Relaxed structures from a DFT study of interstitial H near the interface of amorphous Al2O3 on amorphous InGaZn4O7

They can include metastable forms and reference structures, such as a clean host or a free molecule. Learned potentials proposed many of the starting structures, and made any amorphous part.

A periodic cell (Al52Ga11HIn11O155Zn44, charge -1), relaxed in r2SCAN:
274
Lattice="11 0 0 0 11 0 0 0 25.5228" pbc="T T T"
Al 3.628 1.358 0.046
Zn 3.572 4.408 0.047
Zn 0.568 1.343 0.222
O 5.53 3.914 0.172
O 8.561 7.753 0.168
Al 10.687 4.588 0.349
Zn 2.242 6.976 0.382
Zn 5.085 8.631 0.383
Ga 6.649 0.501 0.517
Zn 10.515 7.906 0.459
O 7.004 9.73 0.585
In 7.563 5.816 0.673
O 3.202 8.843 0.791
Zn 8.629 2.299 1.431
O 2.992 5.61 1.445
O 6.008 7.204 1.432
O 3.97 1.877 1.699
O 10.437 1.562 1.843
O 6.888 1.367 2.119
O 7.78 3.98 2.066
O 10.861 4.48 2.137
O 0.871 7.61 2.1
In 7.756 8.456 2.13
In 5.716 3.205 2.281
Zn 4.46 6.529 2.398
Zn 1.355 5.711 2.598
O 8.682 6.596 2.551
Zn 2.367 8.906 2.652
Zn 10.753 10.901 2.825
O 9.553 9.377 2.958
O 1.695 10.697 3
Ga 3.067 0.961 3.054
Zn 0.352 2.789 3.175
O 4.879 4.888 3.325
In 8.971 4.826 3.643
Zn 10.507 7.712 3.565
O 3.8 7.917 3.638
O 6.965 9.593 3.66
O 2.186 2.452 3.792
O 4.427 10.988 3.807
Zn 6.336 0.636 3.861
O 5.53 2.526 4.368
O 1.958 5.48 4.456
Zn 5.281 8.957 4.46
Ga 8.658 10.033 4.613
O 10.241 3.384 4.714
In 3.431 3.862 4.682
O 10.3 0.179 4.805
Zn 5.757 5.761 4.84
O 0.948 8.399 4.861
O 9.984 6.306 5.027
Zn 2.623 7.307 5.112
O 7.584 5.03 5.262
Zn 1.004 10.339 5.324
O 7.689 0.454 5.367
O 6.377 7.399 5.569
Zn 4.333 0.561 5.673
In 0.401 4.843 5.787
O 8.96 8.634 5.772
Zn 9.502 1.599 5.939
Ga 8.15 6.865 5.918
O 4.661 4.679 6.087
O 2.484 0.288 6.158
In 6.487 3.238 6.179
O 5.066 9.771 6.216
In 10.772 7.971 6.627
O 1.884 3.621 6.681
O 3.281 7.723 6.864
Zn 6.663 10.835 6.938
O 5.413 1.48 6.988
Zn 1.647 1.686 7.101
O 8.299 2.539 7.124
Zn 5.466 8.198 7.284
Zn 2.95 9.63 7.337
O 0.833 9.555 7.413
O 0.587 6.207 7.457
O 10.808 1.494 7.603
O 8.757 6.89 7.732
Zn 4.693 5.164 7.964
O 6.281 4.099 8.153
Zn 2.341 6.907 8.309
O 6.867 9.564 8.38
O 5.609 6.781 8.548
Zn 4.341 1.235 8.613
Zn 9.854 2.875 8.6
Ga 2.04 3.878 8.554
Zn 0.187 10.869 8.669
Zn 7.204 2.52 8.806
Zn 7.324 5.656 8.848
O 2.659 2.181 8.939
Zn 10.199 5.723 8.937
O 3.933 10.305 8.869
O 3.127 5.231 9.125
In 8.464 8.507 9.256
O 0.42 4.067 9.382
O 8.765 4.431 9.365
O 9.667 10.164 9.69
O 5.967 1.419 9.764
O 2.192 7.891 9.922
Zn 5.768 10.264 9.996
O 8.773 2.035 10.131
O 10.261 7.162 10.241
O 1.326 0.086 10.312
O 7.533 7.063 10.438
Zn 5.569 7.271 10.414
In 2.996 9.684 10.696
Ga 8.663 0.341 10.786
Ga 0.909 7.307 11.077
In 2.281 1.796 11.185
Ga 8.418 3.636 11.163
Zn 3.446 5.196 11.2
O 4.872 8.848 11.236
O 7.302 10.243 11.212
O 4.133 0.629 11.336
Ga 5.373 2.263 11.324
O 6.583 3.76 11.33
Zn 0.381 4.391 11.367
O 3.795 3.317 11.487
Zn 0.061 10.26 11.502
O 9.586 4.928 11.859
O 4.949 6.142 11.949
Zn 8.838 6.884 11.858
O 1.647 5.796 11.989
O 0.542 2.618 12.08
O 0.64 8.659 12.214
O 9.686 0.266 12.322
H 2.698 10.084 12.488
Zn 6.361 5.113 12.757
O 8.392 2.569 12.914
Zn 4.749 7.825 12.99
Zn 7.576 9.688 13.002
Al 4.011 0.341 13.111
O 5.555 1.582 13.195
Ga 10.104 1.917 13.158
O 8.873 8.281 13.342
O 2.831 1.576 13.433
O 7.88 5.975 13.653
Zn 9.634 5.202 13.82
O 2.985 7.523 13.827
Zn 4.174 3.114 13.854
Zn 10.719 8.486 13.882
Al 1.984 6.06 14.005
Ga 7.029 2.313 14.143
O 6.272 8.37 14.119
Zn 1.435 2.697 14.158
O 2.628 4.389 14.181
O 0.212 6.545 14.298
O 10.465 3.651 14.433
O 6.111 3.963 14.388
O 4.186 10.05 14.356
O 0.121 1.201 14.461
O 7.143 10.72 14.614
Al 7.761 7.415 14.747
Al 2.804 8.936 14.867
O 1.138 9.549 14.867
Al 5.742 9.782 15.274
Al 0.306 10.938 15.578
O 7.785 1.881 15.797
O 4.103 2.814 15.845
Al 6.112 4.975 15.901
O 9.193 7.661 15.937
Al 8.085 0.159 16.019
O 4.42 5.463 16.003
O 1.935 6.025 16.027
O 9.65 10.343 15.988
Al 10.711 3.698 16.147
Al 2.984 4.269 16.078
O 6.849 6.564 16.091
Al 0.24 6.672 16.119
O 1.426 3.187 16.255
O 3.224 8.446 16.511
O 5.263 0.124 16.608
O 10.225 5.345 16.694
O 6.503 9.005 16.71
O 7.473 4.249 16.913
Al 9.768 8.9 17.021
O 0.877 0.478 17.076
Al 4.713 1.743 17.05
O 0.388 8.164 17.145
O 9.803 2.805 17.294
Al 3.487 6.362 17.332
Al 7.908 2.562 17.509
Al 1.574 1.949 17.555
Al 8.64 5.415 17.561
Al 6.435 7.488 17.701
O 7.711 0.104 17.78
Al 2.016 8.64 17.793
O 3.08 4.61 17.895
O 3.232 1.51 18.014
Al 6.08 10.274 18.005
O 6.048 2.458 18.072
O 5.041 6.532 18.332
O 7.775 6.622 18.53
O 2.482 7.168 18.598
O 9.463 9.45 18.687
O 1.044 2.92 18.934
O 2.261 9.997 18.861
O 5.915 8.818 19.046
Al 10.145 3.074 19.137
O 9.173 4.608 19.124
O 8.685 1.958 19.171
Al 8.912 0.179 19.251
Al 3.349 0.318 19.29
O 5.117 0.175 19.365
Al 2.479 4.139 19.456
Al 5.699 3.11 19.667
O 6.436 4.699 20.019
Al 5.185 5.955 20.001
O 3.917 3.102 20.119
O 1.142 5.287 20.054
Al 8.143 5.648 20.145
Al 10.005 8.52 20.072
O 0.731 8.394 20.168
O 10.678 0.268 20.262
Al 2.049 6.95 20.309
Al 1.19 10.128 20.424
O 9.295 7.024 20.461
O 3.58 5.596 20.615
Al 5.036 8.651 20.566
O 7.757 10.79 20.578
O 2.444 0.407 20.809
Al 6.12 0.363 20.905
O 10.517 3.041 20.971
O 3.309 8.345 20.98
O 5.922 2.101 21.117
O 5.86 7.155 21.156
Al 0.567 4.378 21.424
Al 10.752 1.435 21.678
O 9.542 9.199 21.665
O 5.305 9.979 21.673
Al 4.285 2.636 21.842
O 2.177 3.779 22.05
O 8.362 5.558 22.025
O 1.836 6.637 22.133
Al 9.026 7.303 22.192
Al 8.413 10.483 22.239
O 0.952 10.071 22.378
O 9.243 1.126 22.538
Al 3.29 5.341 22.49
Al 2.353 0.322 22.596
Al 2.97 8.071 22.746
O 3.977 1.151 22.765
O 4.718 4.088 22.816
O 1.077 1.624 22.942
O 6.832 0.345 22.983
O 10.785 4.831 22.967
O 7.627 7.957 22.993
O 4.216 6.835 23.148
Al 5.977 7.22 23.062
Al 8.956 4.592 23.339
O 10.434 7.492 23.282
O 7.555 3.386 23.401
Al 10.615 9.31 23.384
Al 5.068 10.562 23.395
O 3.262 9.849 23.496
Al 7.906 1.669 23.555
Al 0.825 6.361 23.661
Al 1.657 3.273 23.776
O 8.957 9.95 23.911
Al 6.043 4.231 23.999
O 2.289 5.1 24.093
O 5.756 8.87 24.102
O 6.542 5.893 24.201
O 1.943 7.867 24.227
Al 7.694 8.885 24.561
O 3.039 2.748 24.758
Al 2.121 9.572 25.018
O 5.054 0.417 25.087
O 0.407 3.169 25.112
O 9.078 4.74 25.125
O 0.298 9.535 25.099
O 8.022 1.477 25.28
O 0.347 6.155 25.433
O 2.182 0.331 25.49

A periodic cell (Al52Ga11HIn11O155Zn44, charge -1), relaxed in r2SCAN:
274
Lattice="11 0 0 0 11 0 0 0 25.5228" pbc="T T T"
Zn 3.561 4.401 0.05
Al 3.609 1.353 0.06
Zn 0.539 1.322 0.21
O 5.51 3.883 0.176
O 8.554 7.752 0.177
Al 10.674 4.576 0.36
Zn 2.233 6.976 0.393
Zn 5.074 8.633 0.382
Ga 6.636 0.498 0.521
Zn 10.507 7.903 0.455
O 6.992 9.728 0.586
In 7.551 5.808 0.672
O 3.195 8.843 0.799
O 2.979 5.6 1.445
O 5.991 7.195 1.429
Zn 8.614 2.284 1.453
O 3.946 1.86 1.719
O 10.418 1.538 1.842
O 6.863 1.351 2.135
O 7.754 3.963 2.071
O 10.844 4.462 2.148
O 0.861 7.595 2.101
In 7.737 8.44 2.121
In 5.693 3.183 2.28
Zn 4.45 6.511 2.394
Zn 1.343 5.694 2.592
O 8.655 6.575 2.555
Zn 2.357 8.889 2.648
Zn 10.734 10.872 2.809
O 9.536 9.35 2.937
O 1.672 10.666 3.023
Ga 3.041 0.935 3.067
Zn 0.326 2.758 3.168
O 4.856 4.863 3.321
In 8.939 4.803 3.643
Zn 10.477 7.681 3.555
O 3.783 7.895 3.634
O 6.94 9.579 3.641
O 2.149 2.417 3.81
O 4.392 10.968 3.838
Zn 6.292 0.611 3.868
O 5.483 2.503 4.381
O 1.952 5.447 4.446
Zn 5.27 8.926 4.451
Ga 8.635 10.008 4.587
O 10.192 3.337 4.705
In 3.418 3.821 4.676
O 10.272 0.147 4.787
Zn 5.724 5.733 4.834
O 0.903 8.348 4.867
O 9.959 6.263 5.015
Zn 2.589 7.29 5.092
O 7.553 5.003 5.271
Zn 0.968 10.281 5.303
O 7.662 0.421 5.359
O 6.335 7.37 5.554
Zn 4.292 0.482 5.726
In 0.383 4.791 5.743
O 8.923 8.602 5.733
Zn 9.432 1.566 5.905
Ga 8.109 6.848 5.896
O 4.641 4.644 6.095
O 2.439 0.212 6.191
In 6.446 3.22 6.173
O 5.103 9.746 6.203
O 1.857 3.561 6.649
In 10.717 7.901 6.631
O 3.246 7.734 6.84
Zn 6.666 10.781 6.938
O 5.402 1.441 7.043
Zn 1.543 1.637 7.025
O 8.196 2.457 7.124
Zn 5.346 8.16 7.263
O 0.604 6.127 7.406
O 0.733 9.509 7.413
Zn 2.786 9.581 7.458
O 10.717 1.486 7.565
O 8.773 6.895 7.694
Zn 4.669 5.092 7.979
O 6.247 4.026 8.196
Zn 2.364 6.767 8.233
O 6.766 9.581 8.449
Zn 9.702 2.853 8.523
Ga 1.992 3.809 8.523
O 5.565 6.738 8.507
Zn 4.241 1.153 8.584
Zn 0.057 10.852 8.633
Zn 6.976 2.334 8.775
Zn 7.295 5.6 8.83
O 2.565 2.087 8.876
Zn 10.27 5.668 8.906
O 3.854 10.273 8.93
O 3.116 5.104 9.134
In 8.376 8.474 9.19
O 8.8 4.459 9.311
O 0.407 3.971 9.405
O 9.485 10.169 9.599
O 2.367 7.727 9.843
O 5.681 1.389 9.93
O 8.537 2.051 10.03
O 10.466 7.125 10.138
Zn 5.718 10.216 10.1
O 1.18 10.931 10.234
O 7.498 6.99 10.349
Zn 5.498 7.245 10.369
In 2.855 9.588 10.723
Ga 8.553 0.373 10.765
In 2.143 1.664 10.979
Ga 1.063 7.269 11.035
Ga 8.428 3.658 11.091
O 4.789 8.819 11.236
Zn 3.467 5.092 11.265
Ga 5.414 2.461 11.396
O 6.614 3.891 11.352
Zn 0.429 4.388 11.367
Zn 10.741 9.917 11.379
O 7.158 10.444 11.393
O 3.707 3.168 11.477
Zn 8.977 6.854 11.633
O 3.496 0.302 11.832
O 9.612 4.928 11.803
O 4.958 6.125 11.941
O 9.851 0.494 12.026
O 1.695 5.779 12.031
O 1.201 8.796 12.041
O 0.757 2.668 12.159
O 9.331 8.61 12.26
Zn 6.495 5.303 12.774
O 8.486 2.646 12.892
Zn 4.802 7.845 12.98
Zn 7.863 9.594 13.014
O 5.648 1.638 13.143
Ga 10.209 1.949 13.095
Al 4.13 0.538 13.437
O 8.024 6.236 13.618
Zn 10.963 8.729 13.694
Zn 9.707 5.337 13.76
O 3.082 7.529 13.872
Al 1.994 6.121 13.997
Ga 7.136 2.431 14.119
Zn 4.324 3.28 14.081
O 6.404 8.333 14.102
H 10.164 10.031 14.076
Zn 1.574 2.722 14.155
O 2.756 4.475 14.2
O 0.205 6.797 14.163
O 3.202 1.691 14.285
O 6.209 4.087 14.34
O 4.321 9.985 14.324
O 10.603 3.828 14.37
O 0.174 1.324 14.465
O 7.314 10.633 14.623
Al 7.613 7.319 14.978
Al 2.983 8.9 14.971
O 1.463 9.676 14.956
Al 5.871 9.773 15.232
Al 0.363 10.95 15.492
O 7.779 1.908 15.793
O 1.765 6.035 15.914
O 9.079 7.859 15.863
Al 8.15 0.208 16.04
O 4.358 5.732 16.015
Al 0.138 6.791 15.992
Al 10.778 3.834 16.094
Al 2.944 4.514 16.117
Al 5.901 4.796 16.06
O 1.512 3.308 16.248
O 4.609 3.281 16.16
O 6.848 6.394 16.246
O 9.738 10.542 16.238
O 5.342 0.184 16.541
O 10.097 5.471 16.576
O 3.296 8.358 16.627
O 6.377 8.914 16.709
O 0.978 0.552 16.98
O 7.389 4.184 17.004
Al 9.747 8.989 17.028
Al 4.852 1.808 17.097
O 0.347 8.215 17.084
O 9.854 2.928 17.228
Al 3.562 6.543 17.433
Al 1.635 2.011 17.476
Al 7.967 2.569 17.532
Al 8.555 5.397 17.539
O 7.686 0.03 17.78
Al 6.442 7.476 17.808
Al 1.957 8.675 17.781
O 3.302 1.571 17.942
O 3.054 4.786 17.912
Al 6.052 10.254 17.973
O 6.168 2.353 18.221
O 5.06 6.553 18.459
O 7.799 6.621 18.593
O 2.433 7.233 18.64
O 9.44 9.406 18.729
O 2.208 10.041 18.836
O 1.107 2.946 18.895
O 8.813 1.906 19.077
Al 10.216 3.085 19.078
O 9.18 4.587 19.1
O 5.97 8.833 19.09
Al 8.916 0.137 19.234
Al 3.304 0.364 19.236
O 5.061 0.136 19.324
Al 2.494 4.19 19.441
Al 5.73 3.113 19.728
O 3.929 3.137 20.098
O 6.462 4.697 20.083
O 1.147 5.294 20.077
Al 5.203 5.941 20.106
Al 10.003 8.498 20.105
Al 8.195 5.623 20.163
O 0.727 8.41 20.197
O 10.671 0.246 20.278
Al 2.028 6.975 20.34
Al 1.179 10.144 20.422
O 9.356 6.978 20.507
Al 5.035 8.659 20.584
O 7.746 10.835 20.581
O 3.578 5.606 20.657
O 2.439 0.428 20.795
Al 6.083 0.356 20.837
O 10.547 3.029 20.93
O 3.308 8.354 21.002
O 5.874 2.072 21.153
O 5.855 7.177 21.214
Al 0.583 4.355 21.428
Al 10.736 1.431 21.669
O 9.505 9.189 21.678
O 5.299 10.005 21.672
Al 4.216 2.648 21.846
O 8.361 5.541 22.049
O 2.2 3.751 22.063
O 1.829 6.642 22.155
Al 9.021 7.287 22.221
Al 8.393 10.498 22.245
O 0.946 10.072 22.384
O 9.231 1.141 22.542
Al 3.283 5.344 22.517
Al 2.339 0.322 22.591
O 3.943 1.161 22.785
O 4.708 4.089 22.823
Al 2.967 8.076 22.767
O 1.055 1.621 22.946
O 6.835 0.326 23.041
O 10.791 4.799 22.971
O 7.627 7.932 23.034
Al 5.965 7.224 23.102
O 4.203 6.833 23.184
O 10.431 7.49 23.302
O 7.546 3.375 23.415
Al 8.957 4.569 23.352
Al 10.606 9.312 23.389
Al 5.066 10.582 23.397
O 3.254 9.851 23.505
Al 7.898 1.659 23.579
Al 0.818 6.356 23.675
Al 1.635 3.263 23.789
O 8.958 9.956 23.917
Al 6.032 4.214 24.007
O 2.271 5.092 24.101
O 5.744 8.873 24.103
O 6.52 5.878 24.226
O 1.932 7.867 24.245
Al 7.693 8.895 24.569
O 3.011 2.743 24.779
Al 2.113 9.573 25.025
O 5.037 0.419 25.1
O 0.385 3.155 25.122
O 9.069 4.732 25.133
O 0.288 9.54 25.107
O 8.018 1.475 25.304
O 0.335 6.142 25.443
O 2.166 0.324 25.514

A periodic cell (Al52Ga11HIn11O155Zn44, charge -1), relaxed in r2SCAN:
274
Lattice="11 0 0 0 11 0 0 0 25.5228" pbc="T T T"
Al 3.615 1.355 0.046
Zn 3.556 4.404 0.059
Zn 0.553 1.337 0.221
O 5.517 3.905 0.186
O 8.556 7.745 0.168
Al 10.671 4.583 0.361
Zn 2.219 6.977 0.405
Zn 5.067 8.625 0.371
Ga 6.638 0.49 0.521
Zn 10.501 7.905 0.488
O 7.004 9.724 0.575
In 7.541 5.796 0.682
O 3.189 8.843 0.803
O 5.973 7.193 1.411
Zn 8.619 2.277 1.457
O 2.973 5.6 1.455
O 3.949 1.863 1.708
O 10.427 1.544 1.847
O 6.852 1.345 2.137
O 7.762 3.936 2.098
O 0.854 7.594 2.127
In 7.731 8.428 2.112
O 10.845 4.467 2.152
In 5.695 3.181 2.291
Zn 4.446 6.514 2.396
O 8.597 6.548 2.537
Zn 1.344 5.695 2.619
Zn 2.355 8.894 2.662
Zn 10.742 10.869 2.809
O 9.535 9.348 2.918
O 1.677 10.682 2.998
Ga 3.04 0.952 3.065
Zn 0.343 2.766 3.175
O 4.884 4.872 3.33
In 8.964 4.808 3.648
Zn 10.501 7.718 3.616
O 3.784 7.895 3.641
O 6.922 9.56 3.63
O 2.168 2.442 3.808
O 4.382 10.981 3.847
Zn 6.28 0.594 3.854
O 5.441 2.501 4.42
O 1.983 5.445 4.463
Zn 5.246 8.95 4.461
Ga 8.624 9.998 4.567
O 10.225 3.332 4.729
In 3.45 3.83 4.704
O 10.267 0.146 4.781
Zn 5.764 5.773 4.814
O 0.933 8.378 4.896
O 9.999 6.242 4.987
Zn 2.599 7.294 5.115
O 7.643 0.407 5.33
O 7.577 5.017 5.286
Zn 0.966 10.313 5.354
O 6.366 7.387 5.596
Zn 4.293 0.558 5.73
O 8.963 8.576 5.665
Zn 9.438 1.589 5.849
In 0.418 4.798 5.775
Ga 8.142 6.838 5.937
O 4.701 4.678 6.103
O 2.443 0.283 6.212
In 6.447 3.261 6.19
O 5.035 9.774 6.209
O 1.916 3.578 6.701
In 10.732 7.923 6.677
O 3.301 7.727 6.851
Zn 6.638 10.79 6.9
O 5.387 1.464 7.124
Zn 1.542 1.676 7.104
O 8.171 2.427 7.063
Zn 5.39 8.168 7.268
O 0.668 6.159 7.395
O 0.772 9.547 7.4
Zn 2.853 9.595 7.407
O 10.703 1.48 7.582
O 8.929 6.952 7.682
Zn 4.797 5.206 7.955
Zn 2.406 6.771 8.246
O 6.255 3.978 8.279
O 6.739 9.564 8.38
Zn 9.603 2.759 8.488
Ga 2.085 3.884 8.573
O 5.67 6.801 8.578
Zn 0.004 10.82 8.625
Zn 4.173 1.191 8.671
Zn 6.893 2.196 8.716
O 2.513 2.126 9.008
Zn 10.311 5.702 8.958
O 3.794 10.298 8.961
O 3.276 5.145 9.145
In 8.262 8.372 9.171
O 8.959 4.344 9.351
Zn 7.231 5.275 9.357
O 0.606 4.253 9.506
O 9.492 10.017 9.6
O 2.332 7.743 9.842
O 8.399 1.855 9.948
O 5.645 1.315 9.995
Zn 5.61 10.167 10.042
O 10.423 7.19 10.208
O 1.015 10.927 10.299
Zn 5.502 7.309 10.418
O 7.528 6.915 10.466
Ga 8.445 0.201 10.665
In 2.764 9.626 10.745
In 1.827 1.691 11.039
Ga 1.064 7.208 11.033
Ga 8.786 3.475 11.148
O 6.901 3.91 11.238
Zn 3.538 5.167 11.219
O 7.188 10.006 11.175
O 4.675 8.838 11.274
Ga 5.627 2.519 11.379
O 10.555 2.544 11.428
Zn 10.626 9.801 11.365
Zn 0.489 4.312 11.49
O 4.06 3.373 11.71
O 3.295 0.376 11.847
Zn 9.018 6.879 11.754
O 9.681 5.019 11.879
O 5.048 6.151 11.972
O 1.148 8.768 12.027
O 1.755 5.782 12.076
H 1.755 3.026 12.244
O 9.419 0.121 12.251
Zn 6.604 5.248 12.713
O 9.409 8.53 12.684
Ga 10.004 1.718 12.994
O 8.415 2.628 13.034
Zn 4.782 7.83 13.005
Zn 7.84 9.654 13.002
O 5.698 1.529 13.07
Al 4.089 0.609 13.385
Zn 4.259 3.409 13.742
O 8.031 6.182 13.696
Zn 0.036 8.546 13.698
Zn 9.695 5.226 13.824
O 3.042 7.571 13.887
Al 2.037 6.119 14.031
O 0.304 1.178 14.105
O 6.34 8.324 14.123
Ga 7.026 2.375 14.178
Zn 1.565 2.743 14.2
O 3.251 1.784 14.305
O 6.148 4.058 14.293
O 2.743 4.504 14.277
O 0.276 6.68 14.291
O 4.226 10.053 14.314
O 10.728 3.777 14.413
O 7.235 10.628 14.609
O 1.246 9.637 14.792
Al 2.88 8.975 14.924
Al 7.582 7.33 14.973
Al 5.781 9.774 15.226
Al 0.396 0.052 15.422
O 7.767 1.876 15.821
O 8.994 7.94 15.862
O 9.754 10.514 15.936
Al 8.12 0.176 15.998
Al 5.901 4.767 16.023
O 4.397 5.744 16.023
Al 10.815 3.855 16.14
Al 3.062 4.431 16.147
O 1.902 6.073 16.077
Al 0.264 6.734 16.101
O 4.633 3.295 16.195
O 1.546 3.307 16.282
O 6.901 6.368 16.278
O 5.349 0.196 16.546
O 10.109 5.486 16.606
O 3.193 8.502 16.584
O 6.255 8.892 16.701
O 0.981 0.613 16.895
O 7.398 4.158 16.954
Al 9.763 9.041 16.951
Al 4.863 1.815 17.098
O 0.348 8.244 17.062
O 9.885 2.902 17.22
Al 3.479 6.512 17.391
Al 1.656 2.031 17.513
Al 7.983 2.575 17.524
Al 8.482 5.447 17.484
O 7.742 10.933 17.734
Al 6.401 7.477 17.808
Al 1.939 8.71 17.814
O 3.31 1.561 17.951
O 3.102 4.741 17.953
Al 6.054 10.24 17.962
O 6.194 2.326 18.23
O 4.995 6.602 18.454
O 7.754 6.626 18.611
O 2.415 7.25 18.627
O 9.538 9.455 18.675
O 2.159 10.101 18.835
O 1.103 2.937 18.928
O 8.817 1.888 19.052
Al 10.204 3.096 19.08
O 9.137 4.577 19.054
O 6.013 8.842 19.106
Al 8.936 0.133 19.236
O 5.068 0.125 19.325
Al 3.315 0.371 19.262
Al 2.518 4.196 19.494
Al 5.736 3.098 19.725
O 3.937 3.099 20.126
O 6.439 4.692 20.059
O 1.133 5.31 20.064
Al 8.186 5.624 20.14
Al 5.184 5.94 20.075
Al 10.016 8.498 20.065
O 0.739 8.425 20.192
O 10.678 0.274 20.29
Al 2.024 6.982 20.335
Al 1.171 10.164 20.447
O 9.375 6.974 20.47
O 3.566 5.581 20.645
Al 5.049 8.646 20.578
O 7.761 10.83 20.567
Al 6.098 0.339 20.835
O 2.458 0.417 20.821
O 10.514 3.058 20.933
O 3.318 8.344 20.99
O 5.907 2.059 21.154
O 5.85 7.156 21.201
Al 0.556 4.388 21.425
O 9.505 9.185 21.639
Al 10.733 1.462 21.675
O 5.308 9.993 21.67
Al 4.269 2.622 21.86
O 8.36 5.55 22.023
O 2.166 3.782 22.053
O 1.83 6.646 22.149
Al 9.029 7.301 22.187
Al 8.408 10.495 22.236
O 0.944 10.077 22.398
O 9.231 1.145 22.542
Al 3.274 5.337 22.514
Al 2.343 0.325 22.613
O 3.959 1.152 22.801
O 4.705 4.078 22.827
Al 2.975 8.07 22.762
O 1.06 1.635 22.939
O 6.845 0.316 23.035
O 10.773 4.821 22.976
O 7.632 7.936 23.01
Al 5.973 7.214 23.087
O 4.208 6.822 23.173
O 10.433 7.496 23.282
O 7.542 3.378 23.412
Al 8.938 4.593 23.351
Al 10.617 9.307 23.402
Al 5.076 10.566 23.396
O 3.261 9.841 23.501
Al 7.898 1.66 23.578
Al 0.815 6.364 23.675
Al 1.636 3.276 23.783
O 8.97 9.947 23.902
Al 6.03 4.217 24.011
O 2.269 5.097 24.103
O 5.749 8.862 24.097
O 6.538 5.875 24.209
O 1.938 7.863 24.243
Al 7.701 8.886 24.558
O 3.018 2.75 24.771
Al 2.115 9.567 25.025
O 5.042 0.41 25.099
O 0.391 3.165 25.123
O 9.062 4.73 25.137
O 0.292 9.527 25.12
O 8.015 1.476 25.304
O 0.33 6.152 25.445
O 2.168 0.33 25.475
